Relaxed structures: I4/mcm Mo5Si3(110) on Pm-3m ScAl3(110)

3 cells of Mo5Si3(110) on 4 of ScAl3(110), with [1-11] along [1-11]; the film is strained by −2.2% and −3.7% in the plane and +2.3% along its normal. The learned potential PET-MAD placed the film on the substrate, for up to three pairs of terminations. DFT then relaxed up to 6 Å on each side of the interface, with the rest of the substrate held and the rest of the film rigid, and the same atoms of each slab alone.

The interface (48 Al, 60 Mo, 16 Sc and 36 Si atoms), relaxed in r2SCAN+rVV10:
160
Lattice="4.0794 5.7692 0 -12.2383 5.7692 0 0 0 38.4" pbc="T T F"
Sc -0.002 0.005 6.931
Sc -8.161 5.774 6.931
Sc -4.082 5.774 6.931
Sc -0.003 5.774 6.931
Al -4.079 2.89 6.964
Al 0 2.89 6.964
Al -8.159 8.659 6.964
Al -4.079 8.659 6.964
Al -2.04 1.46 8.339
Al -6.119 4.316 8.337
Al -2.039 4.316 8.337
Al 2.04 4.316 8.337
Al -10.199 7.229 8.339
Al -6.119 7.229 8.339
Al -2.04 7.229 8.339
Al -6.119 10.085 8.337
Al -0.001 0.001 9.826
Al -8.16 5.77 9.826
Al -4.08 5.77 9.826
Al -0.001 5.77 9.826
Sc -4.08 2.886 9.896
Sc -0.001 2.886 9.896
Sc -8.16 8.655 9.896
Sc -4.08 8.655 9.896
Al -2.039 1.436 11.277
Al -6.118 4.336 11.275
Al -2.039 4.336 11.275
Al 2.041 4.336 11.275
Al -10.198 7.205 11.277
Al -6.119 7.205 11.277
Al -2.039 7.205 11.277
Al -6.118 10.105 11.275
Al -0.001 2.873 12.718
Sc -0.025 5.747 12.736
Sc -12.224 5.772 12.74
Al -4.104 2.868 12.781
Sc -8.15 5.787 12.751
Sc -4.069 5.766 12.758
Al -8.135 8.669 12.766
Al -4.065 8.665 12.787
Al -2.084 1.431 14.086
Al 2.036 4.312 14.118
Al -6.106 4.325 14.169
Al -2.068 4.304 14.223
Al -10.195 7.198 14.22
Al -6.082 7.257 14.156
Al -6.079 10.142 14.25
Al -2.053 7.171 14.274
Sc -0.05 2.799 15.537
Al -3.991 5.732 15.73
Al -0.083 5.685 15.668
Al -8.149 5.878 15.67
Sc -8.097 8.682 15.684
Al -8.099 11.495 15.703
Sc -4.141 2.862 15.775
Sc -4.029 8.705 15.757
Al -2.153 1.203 16.663
Al 2.037 4.21 16.738
Al -6.096 4.567 16.795
Al -6.085 7.167 16.778
Al -9.848 4.721 17.226
Al -1.615 4.241 17.291
Al -2.252 6.931 17.286
Al -10.607 7.228 17.28
Si -3.389 2.233 18.627
Mo -3.715 4.848 18.636
Mo -8.39 7.044 18.636
Si -8.602 9.772 18.596
Mo -0.79 1.109 18.745
Mo 0.919 5.306 18.673
Mo -5.852 3.183 18.865
Si -6.056 5.912 18.883
Mo -6.257 8.611 18.855
Mo 1.557 2.786 19.639
Mo -8.058 4.566 19.63
Mo -10.898 5.483 19.634
Mo -4.046 7.324 19.628
Mo -1.173 6.46 19.711
Mo -1.398 3.447 19.793
Mo 2.831 5.021 21.011
Si -0.077 1.507 21.113
Mo -4.004 3.052 21.09
Si 0.31 4.67 21.106
Si -2.893 5.32 21.081
Si -9.235 6.625 21.054
Mo 1.431 6.94 21.052
Mo -8.091 8.875 21.057
Mo -5.394 4.989 21.155
Mo -6.719 6.919 21.153
Si -2.473 8.51 21.179
Si -5.56 9.186 21.159
Mo -10.895 5.42 22.444
Mo 1.562 2.707 22.462
Mo -1.385 3.469 22.486
Mo -7.979 4.618 22.457
Mo -1.185 6.509 22.454
Mo -4.123 7.299 22.463
Si -3.322 2.101 23.416
Si -8.756 9.838 23.396
Mo -0.89 0.964 23.534
Mo 1.055 5.196 23.53
Si -6.046 5.96 23.455
Mo -8.487 7.133 23.539
Mo -6.342 8.665 23.547
Mo -5.747 3.263 23.554
Mo -3.6 4.802 23.555
Si 0.079 3.082 24.565
Si -9.44 5.005 24.565
Si -1.28 5.005 24.561
Si -10.799 6.928 24.561
Si -2.641 6.928 24.565
Si -4 8.851 24.561
Mo -2.245 2.88 25.594
Mo -7.117 5.203 25.592
Mo -4.964 6.726 25.594
Mo -0.317 7.126 25.592
Mo -9.836 9.049 25.592
Mo -7.684 10.573 25.594
Si -4.679 4.043 25.719
Si 2.12 5.966 25.719
Si -7.399 7.889 25.719
Mo -0.038 1.555 26.633
Mo 0.197 4.607 26.631
Mo -2.757 5.401 26.633
Mo -9.322 6.53 26.631
Mo -2.523 8.454 26.631
Mo -5.477 9.247 26.633
Si 1.63 2.731 28.031
Mo -4.002 3.083 28.03
Si -1.466 3.428 28.031
Si -7.889 4.654 28.031
Mo -5.357 4.999 28.031
Mo 2.797 5.006 28.03
Si -10.985 5.351 28.031
Si -1.09 6.578 28.031
Mo -6.722 6.929 28.03
Mo 1.442 6.922 28.031
Si -4.186 7.274 28.031
Mo -8.076 8.845 28.031
Mo 0.219 4.62 29.45
Mo -9.299 6.543 29.45
Mo -2.5 8.466 29.45
Mo -0.054 1.54 29.451
Mo -2.773 5.386 29.451
Mo -5.493 9.233 29.451
Mo -2.233 2.881 30.426
Mo -7.112 5.199 30.422
Mo -4.953 6.728 30.426
Mo -0.313 7.123 30.422
Mo -9.831 9.046 30.422
Mo -7.673 10.574 30.426
Si -4.674 4.04 30.485
Si 2.125 5.963 30.485
Si -7.394 7.886 30.485
Si 0.087 3.082 31.534
Si -9.432 5.005 31.534
Si -1.275 5.001 31.537
Si -10.793 6.924 31.537
Si -2.633 6.928 31.534
Si -3.994 8.847 31.537

The strained slab of I4/mcm Mo5Si3(110) alone (60 Mo and 36 Si atoms), relaxed in r2SCAN+rVV10:
96
Lattice="4.0794 5.7692 0 -12.2383 5.7692 0 0 0 25.92" pbc="T T F"
Si -3.321 2.114 6.438
Si -6.041 5.96 6.438
Si -8.76 9.806 6.438
Mo -0.917 0.922 6.704
Mo -5.727 3.304 6.703
Mo -3.637 4.768 6.704
Mo 1.073 5.228 6.703
Mo -8.446 7.151 6.703
Mo -6.357 8.614 6.704
Mo 1.513 2.66 7.529
Mo -1.356 3.49 7.529
Mo -8.006 4.583 7.529
Mo -10.874 5.413 7.529
Mo -1.207 6.506 7.529
Mo -4.075 7.337 7.528
Si -0.118 1.485 8.999
Mo -3.988 3.064 8.953
Si 0.274 4.666 8.999
Mo -5.375 5.009 8.953
Mo 2.811 4.987 8.953
Si -2.837 5.331 8.999
Si -9.244 6.589 8.999
Mo -6.707 6.91 8.953
Mo 1.424 6.932 8.953
Si -2.445 8.512 8.999
Mo -8.094 8.855 8.953
Si -5.557 9.177 8.999
Mo 1.553 2.688 10.323
Mo -1.397 3.462 10.322
Mo -7.966 4.611 10.323
Mo -10.916 5.385 10.322
Mo -1.167 6.534 10.323
Mo -4.117 7.308 10.322
Si -3.322 2.114 11.291
Si -6.041 5.96 11.291
Si -8.761 9.806 11.291
Mo -0.89 0.954 11.417
Mo -5.754 3.273 11.418
Mo -3.61 4.8 11.417
Mo 1.045 5.196 11.418
Mo -8.474 7.119 11.418
Mo -6.329 8.646 11.417
Si 0.076 3.075 12.434
Si -9.442 4.998 12.434
Si -1.283 4.999 12.431
Si -10.802 6.922 12.431
Si -2.643 6.921 12.434
Si -4.002 8.845 12.431
Mo -2.247 2.874 13.464
Mo -7.119 5.197 13.462
Mo -4.967 6.72 13.464
Mo -0.32 7.12 13.462
Mo -9.838 9.043 13.462
Mo -7.686 10.566 13.464
Si -4.681 4.036 13.589
Si 2.118 5.96 13.589
Si -7.401 7.883 13.589
Mo -0.04 1.548 14.502
Mo 0.195 4.601 14.501
Mo -2.759 5.394 14.502
Mo -9.324 6.524 14.501
Mo -2.525 8.447 14.501
Mo -5.479 9.241 14.502
Si 1.628 2.725 15.901
Mo -4.005 3.076 15.9
Si -1.469 3.422 15.901
Si -7.891 4.648 15.901
Mo -5.359 4.992 15.901
Mo 2.795 4.999 15.9
Si -10.987 5.345 15.901
Si -1.092 6.571 15.901
Mo -6.724 6.922 15.9
Mo 1.44 6.915 15.901
Si -4.188 7.268 15.901
Mo -8.079 8.839 15.901
Mo -0.056 1.534 17.321
Mo 0.217 4.614 17.319
Mo -2.776 5.38 17.321
Mo -9.302 6.537 17.319
Mo -2.502 8.46 17.319
Mo -5.495 9.226 17.321
Mo -2.236 2.875 18.296
Mo -7.114 5.193 18.292
Mo -4.955 6.721 18.296
Mo -0.315 7.116 18.292
Mo -9.834 9.039 18.292
Mo -7.675 10.567 18.296
Si -4.677 4.033 18.355
Si 2.122 5.956 18.355
Si -7.396 7.879 18.355
Si 0.084 3.076 19.404
Si -9.434 4.999 19.404
Si -1.277 4.995 19.407
Si -10.796 6.918 19.407
Si -2.635 6.922 19.404
Si -3.997 8.841 19.407

The interface (48 Al, 60 Mo, 16 Sc and 36 Si atoms), relaxed in r2SCAN+rVV10:
160
Lattice="4.0794 5.7692 0 -12.2383 5.7692 0 0 0 38.4" pbc="T T F"
Al -2.039 1.375 6.804
Al -6.12 4.391 6.803
Al -2.041 4.391 6.803
Al 2.039 4.391 6.803
Al -10.198 7.144 6.804
Al -6.119 7.144 6.804
Al -2.039 7.144 6.804
Al -6.12 10.16 6.803
Al -8.164 5.769 7.996
Al -4.084 5.769 7.996
Al -0.005 5.769 7.996
Al 4.075 5.769 7.996
Sc -4.081 2.884 8.226
Sc -0.002 2.884 8.226
Sc -8.161 8.653 8.226
Sc -4.081 8.653 8.226
Al -2.041 1.429 9.616
Al -6.119 4.341 9.616
Al -2.04 4.341 9.616
Al 2.04 4.341 9.616
Al -10.2 7.198 9.616
Al -6.12 7.198 9.616
Al -2.041 7.198 9.616
Al -6.119 10.11 9.616
Sc -0.002 0.001 11.068
Al -4.081 2.884 11.081
Al -0.001 2.884 11.081
Sc -8.161 5.77 11.068
Sc -4.081 5.77 11.068
Sc -0.002 5.77 11.068
Al -8.16 8.654 11.081
Al -4.081 8.654 11.081
Al -2.041 1.488 12.548
Al -6.132 4.279 12.485
Al 2.045 4.37 12.547
Al -10.188 7.24 12.528
Al -6.167 7.159 12.53
Al -6.13 10.096 12.508
Al -2.025 4.332 12.586
Al -2.018 7.169 12.559
Sc -4.165 8.569 13.847
Al -4.123 5.704 13.922
Al -12.2 5.821 13.907
Sc 0.09 2.944 14.035
Al -8.226 5.764 13.983
Sc -8.168 8.687 13.963
Sc -4.082 2.889 14.109
Al 0.013 5.799 14.093
Al -6.31 4.314 15.202
Al -1.911 1.519 15.329
Al -6.101 10.047 15.35
Al 2.151 4.438 15.445
Al -2.127 7.006 15.367
Al -6.333 7.143 15.528
Al -10.075 7.259 15.529
Al -1.851 4.213 15.989
Al -4.289 8.411 16.551
Sc -4.335 5.48 16.696
Sc -12.102 5.842 16.657
Al 0.467 3.121 17.085
Sc -8.18 5.546 17.144
Sc 0.338 6.176 17.139
Al -8.218 8.62 17.073
Al -5.74 2.983 17.424
Si -6.368 9.93 18.607
Si -1.101 1.868 18.67
Mo -6.088 7.167 18.673
Mo -3.442 3.239 18.841
Mo -1.355 4.643 18.815
Mo -10.706 6.86 18.806
Mo 3.22 4.951 18.904
Si -3.644 6.008 19.045
Mo -3.922 8.708 18.997
Mo -5.713 4.641 19.659
Mo -1.648 7.268 19.747
Mo 0.908 3.458 19.757
Mo -8.274 8.366 19.768
Mo -8.551 5.383 19.941
Mo 1.11 6.479 19.913
Mo -0.318 1.128 21.143
Mo -7.093 10.73 21.124
Si -4.217 2.765 21.226
Mo -1.665 3.017 21.166
Si 2.624 4.602 21.245
Si -0.537 5.263 21.213
Si -6.82 6.596 21.174
Si -10.041 7.258 21.203
Mo -5.731 8.856 21.176
Mo -3.042 4.964 21.262
Mo -4.336 6.932 21.27
Si -3.139 9.151 21.281
Mo 0.942 3.426 22.577
Mo -5.603 4.612 22.582
Mo -8.536 5.394 22.565
Mo 1.16 6.487 22.572
Mo -1.755 7.289 22.584
Mo -8.34 8.426 22.565
Si -0.971 2.072 23.513
Si -6.418 9.8 23.508
Mo 3.398 5.169 23.643
Si -3.683 5.945 23.563
Mo -10.782 6.697 23.647
Mo -3.394 3.235 23.661
Mo -1.257 4.769 23.653
Mo -6.134 7.108 23.654
Mo -3.995 8.641 23.667
Si -5.733 3.054 24.671
Si -7.094 4.976 24.674
Si 1.066 4.977 24.671
Si -8.453 6.9 24.671
Si -0.295 6.899 24.674
Si -9.813 8.822 24.674
Mo -2.05 1.329 25.702
Mo 0.102 2.852 25.704
Mo -9.417 4.775 25.704
Mo -4.77 5.175 25.702
Mo -2.618 6.698 25.704
Mo -7.49 9.021 25.702
Si -2.333 4.015 25.829
Si -11.851 5.938 25.829
Si -5.052 7.861 25.829
Mo -4.256 2.656 26.741
Mo -7.21 3.45 26.742
Mo 2.543 4.579 26.741
Mo -0.411 5.373 26.742
Mo -6.975 6.502 26.741
Mo -9.93 7.296 26.742
Mo -0.291 1.125 28.141
Mo -1.656 3.054 28.14
Si 0.88 3.4 28.141
Si -5.542 4.626 28.141
Mo -3.01 4.971 28.141
Si -8.639 5.323 28.141
Si 1.257 6.549 28.141
Mo -4.375 6.901 28.14
Si -1.84 7.246 28.141
Si -8.262 8.472 28.141
Mo -5.73 8.817 28.141
Mo -7.095 10.747 28.14
Mo -4.233 2.669 29.559
Mo -7.226 3.435 29.561
Mo 2.566 4.592 29.559
Mo -0.427 5.358 29.561
Mo -6.953 6.515 29.559
Mo -9.946 7.281 29.561
Mo -2.046 1.325 30.532
Mo 0.113 2.853 30.535
Mo -9.406 4.776 30.535
Mo -4.765 5.171 30.532
Mo -2.607 6.699 30.535
Mo -7.485 9.017 30.532
Si -2.328 4.011 30.595
Si -11.847 5.934 30.595
Si -5.048 7.857 30.595
Si -5.727 3.05 31.646
Si -7.085 4.977 31.644
Si 1.072 4.973 31.646
Si -8.447 6.896 31.646
Si -0.287 6.9 31.644
Si -9.805 8.823 31.644

The interface (48 Al, 60 Mo, 16 Sc and 36 Si atoms), relaxed in r2SCAN+rVV10:
160
Lattice="4.0794 5.7692 0 -12.2383 5.7692 0 0 0 38.4" pbc="T T F"
Al -2.039 1.375 6.674
Al -6.12 4.391 6.674
Al -2.041 4.391 6.674
Al 2.039 4.391 6.674
Al -10.198 7.144 6.674
Al -6.119 7.144 6.674
Al -2.039 7.144 6.674
Al -6.12 10.16 6.674
Al -8.164 5.769 7.867
Al -4.084 5.769 7.867
Al -0.005 5.769 7.867
Al 4.075 5.769 7.867
Sc -4.081 2.884 8.097
Sc -0.002 2.884 8.097
Sc -8.161 8.653 8.097
Sc -4.081 8.653 8.097
Al -2.041 1.429 9.487
Al -6.119 4.341 9.486
Al -2.04 4.341 9.486
Al 2.04 4.341 9.486
Al -10.2 7.198 9.487
Al -6.12 7.198 9.487
Al -2.041 7.198 9.487
Al -6.119 10.11 9.486
Sc -0.002 0.001 10.938
Sc -8.161 5.77 10.938
Sc -4.081 5.77 10.938
Sc -0.002 5.77 10.938
Al -4.081 2.884 10.952
Al -0.001 2.884 10.952
Al -8.16 8.654 10.952
Al -4.081 8.654 10.952
Al -10.184 7.263 12.284
Al -6.12 4.309 12.409
Al -2.042 4.309 12.434
Al 2.042 4.359 12.373
Al -6.118 7.226 12.414
Al -2.055 7.168 12.413
Al -6.108 10.132 12.436
Al -2.058 1.438 12.45
Al -0.004 0.05 13.766
Al -8.031 5.736 13.827
Sc -4.061 8.612 13.845
Sc -4.183 2.87 13.915
Sc 0.083 2.919 13.923
Al -4.108 5.727 13.858
Al -0.051 5.777 13.887
Sc -8.143 8.673 13.941
Al -10.157 6.846 14.82
Al 2.142 4.732 15.068
Al -2.063 1.532 15.332
Al -2.074 4.237 15.301
Al -2.146 7.107 15.387
Al -6.011 7.29 15.368
Al -5.936 10.081 15.374
Al -6.293 4.21 15.473
Al 1.753 2.779 16.506
Sc -4.215 5.489 16.704
Sc -8.161 6.226 16.703
Al -4.117 2.638 16.804
Sc 0.173 0.407 16.879
Sc 0.02 5.457 16.9
Al -7.972 9.064 16.902
Al -4.092 8.654 17.358
Si -0.11 2.936 18.032
Si -9.802 4.756 18.002
Si -2.427 6.791 17.994
Mo -2.362 2.805 19.012
Si -4.799 3.941 18.998
Si 2.044 5.812 19.04
Si -7.469 7.673 19.026
Mo -9.94 8.813 19.043
Mo -7.222 4.985 19.07
Mo -5.034 6.619 19.103
Mo -0.321 7.012 19.231
Mo -7.845 10.396 19.263
Mo -2.817 5.235 20.004
Mo -9.472 6.376 19.982
Mo -2.653 8.334 20.012
Mo -5.523 9.041 20.027
Mo -0.139 1.393 20.081
Mo 0.113 4.471 20.077
Mo -4.116 2.936 21.445
Si -1.593 3.285 21.448
Mo -5.438 4.841 21.448
Mo -6.83 6.776 21.448
Mo -8.148 8.688 21.447
Si 1.561 2.576 21.467
Si -7.995 4.54 21.47
Mo 2.68 4.854 21.474
Si -1.203 6.42 21.515
Mo 1.367 6.776 21.466
Si -4.266 7.079 21.48
Si -6.985 10.974 21.529
Mo 0.086 4.454 22.85
Mo -9.399 6.396 22.849
Mo -2.635 8.313 22.833
Mo -5.549 9.078 22.835
Mo -0.117 1.403 22.851
Mo -2.862 5.229 22.855
Si -4.782 3.883 23.795
Si 2.023 5.815 23.801
Si -7.48 7.737 23.797
Mo -2.337 2.726 23.917
Mo -7.209 5.052 23.916
Mo -5.056 6.572 23.917
Mo -0.41 6.975 23.916
Mo -9.928 8.899 23.916
Mo -7.776 10.418 23.917
Si -0.015 2.929 24.945
Si -9.534 4.852 24.945
Si -1.375 4.851 24.948
Si -10.894 6.774 24.948
Si -2.735 6.775 24.945
Si -4.095 8.697 24.948
Mo -0.979 0.804 25.977
Mo -5.851 3.127 25.976
Mo -3.699 4.65 25.977
Mo 0.948 5.05 25.976
Mo -8.57 6.973 25.976
Mo -6.418 8.496 25.977
Si -3.413 1.967 26.103
Si -6.133 5.813 26.103
Si -8.853 9.659 26.103
Mo 1.46 2.532 27.019
Mo -1.488 3.325 27.022
Mo -8.059 4.455 27.019
Mo -11.007 5.248 27.022
Mo -1.26 6.378 27.019
Mo -4.208 7.171 27.022
Si -0.191 1.325 28.401
Mo -4.085 2.92 28.423
Si 0.167 4.53 28.403
Mo 2.714 4.843 28.423
Mo -5.461 4.855 28.42
Si -2.911 5.171 28.401
Si -9.351 6.453 28.403
Mo -6.804 6.766 28.423
Mo 1.338 6.778 28.42
Si -2.552 8.376 28.403
Mo -8.181 8.701 28.42
Si -5.631 9.017 28.401
Mo 1.441 2.589 29.814
Mo -1.462 3.266 29.812
Mo -8.078 4.512 29.814
Mo -10.98 5.189 29.812
Mo -1.278 6.435 29.814
Mo -4.181 7.112 29.812
Mo -0.927 0.803 30.771
Mo -5.881 3.121 30.773
Mo -3.646 4.65 30.771
Mo 0.918 5.044 30.773
Mo -8.601 6.968 30.773
Mo -6.366 8.496 30.771
Si -3.405 1.96 30.857
Si -6.125 5.806 30.857
Si -8.845 9.652 30.857
Si -1.364 4.848 31.803
Si -10.883 6.772 31.803
Si -4.084 8.695 31.803

The strained slab of I4/mcm Mo5Si3(110) alone (60 Mo and 36 Si atoms), relaxed in r2SCAN+rVV10:
96
Lattice="4.0794 5.7692 0 -12.2383 5.7692 0 0 0 26.88" pbc="T T F"
Si -0.007 2.921 6.561
Si -9.525 4.844 6.561
Si -2.726 6.767 6.561
Si -4.766 3.883 7.448
Si 2.033 5.806 7.448
Si -7.485 7.729 7.448
Mo -2.283 2.74 7.641
Mo -7.248 5.026 7.641
Mo -5.003 6.586 7.641
Mo -0.449 6.949 7.641
Mo -9.968 8.872 7.641
Mo -7.722 10.432 7.641
Mo -0.048 1.334 8.541
Mo 0.036 4.509 8.541
Mo -2.768 5.18 8.541
Mo -9.483 6.432 8.541
Mo -2.684 8.355 8.541
Mo -5.488 9.026 8.541
Mo -4.101 2.934 9.925
Mo -5.431 4.831 9.925
Mo 2.698 4.857 9.926
Mo -6.821 6.78 9.926
Mo 1.368 6.755 9.926
Mo -8.151 8.678 9.926
Si 1.535 2.614 9.987
Si -1.549 3.228 9.988
Si -7.983 4.537 9.987
Si -1.184 6.46 9.987
Si -4.268 7.075 9.987
Si -6.988 10.921 9.987
Mo -0.119 1.382 11.325
Mo 0.106 4.46 11.325
Mo -2.839 5.228 11.325
Mo -9.413 6.383 11.325
Mo -2.614 8.306 11.325
Mo -5.558 9.074 11.325
Si -4.766 3.883 12.282
Si 2.033 5.806 12.282
Si -7.486 7.729 12.282
Mo -2.33 2.719 12.408
Mo -7.202 5.046 12.408
Mo -5.049 6.565 12.408
Mo -0.403 6.969 12.408
Mo -9.921 8.892 12.408
Mo -7.769 10.411 12.408
Si -0.008 2.922 13.436
Si -9.527 4.845 13.436
Si -1.368 4.845 13.439
Si -10.887 6.768 13.439
Si -2.728 6.768 13.436
Si -4.088 8.691 13.439
Mo -0.972 0.797 14.469
Mo -5.844 3.12 14.467
Mo -3.692 4.644 14.469
Mo 0.955 5.043 14.467
Mo -8.564 6.966 14.467
Mo -6.412 8.49 14.469
Si -3.407 1.96 14.594
Si -6.126 5.806 14.594
Si -8.846 9.652 14.594
Mo 1.466 2.525 15.511
Mo -1.481 3.318 15.513
Mo -8.052 4.448 15.511
Mo -11 5.242 15.513
Mo -1.253 6.371 15.511
Mo -4.201 7.165 15.513
Si -0.185 1.319 16.892
Mo -4.078 2.913 16.914
Si 0.174 4.523 16.894
Mo -5.454 4.848 16.912
Mo 2.721 4.836 16.914
Si -2.904 5.165 16.892
Si -9.345 6.447 16.894
Mo -6.798 6.759 16.914
Mo 1.345 6.771 16.912
Si -2.545 8.37 16.894
Mo -8.174 8.694 16.912
Si -5.624 9.011 16.892
Mo 1.448 2.582 18.305
Mo -1.455 3.259 18.303
Mo -8.071 4.505 18.305
Mo -10.974 5.182 18.303
Mo -1.272 6.428 18.305
Mo -4.175 7.105 18.303
Mo -0.92 0.797 19.262
Si -3.399 1.953 19.348
Mo -5.875 3.115 19.264
Mo -3.64 4.643 19.262
Mo 0.924 5.038 19.264
Si -6.118 5.799 19.348
Mo -8.594 6.961 19.264
Mo -6.359 8.489 19.262
Si -8.838 9.645 19.348
Si -1.358 4.842 20.294
Si -10.876 6.765 20.294
Si -4.077 8.688 20.294
